Relaxed surfaces of AlGe (Pbca)

Miller indices refer to the conventional cell with roughly a = 5.9 Å, b = 7.4 Å, c = 7.7 Å. A slab's termination, or an adsorbate's site, needn't be the most stable one. Unless it was free, the lattice is the bulk crystal's, which may come from another functional.

A (010) slab (16 Al and 16 Ge atoms), relaxed in RPBE:
32
Lattice="5.7781 0 0 0 7.8504 0 0 0 26.6674" pbc="T T F"
Ge 4.903 0.685 6.736
Ge 2.014 3.24 6.736
Al 0.296 4.437 8.33
Ge 3.503 4.774 8.255
Ge 0.614 7.001 8.255
Al 3.186 7.339 8.33
Al 0.831 1.732 8.567
Al 3.72 2.193 8.567
Al 2.499 5.047 10.607
Al 5.388 6.729 10.607
Ge 3.516 0.781 10.834
Ge 0.627 3.144 10.834
Ge 4.747 4.679 12.031
Ge 1.858 7.097 12.031
Al 5.713 1.071 12.277
Al 2.824 2.854 12.277
Al 5.713 4.996 14.39
Al 2.824 6.779 14.39
Ge 4.747 0.754 14.637
Ge 1.858 3.171 14.637
Ge 3.516 4.707 15.833
Ge 0.627 7.069 15.833
Al 2.499 1.122 16.06
Al 5.388 2.804 16.06
Al 0.831 5.658 18.1
Al 3.72 6.118 18.1
Al 0.296 0.511 18.337
Al 3.186 3.414 18.337
Ge 3.503 0.849 18.412
Ge 0.614 3.076 18.412
Ge 4.903 4.61 19.931
Ge 2.014 7.165 19.931
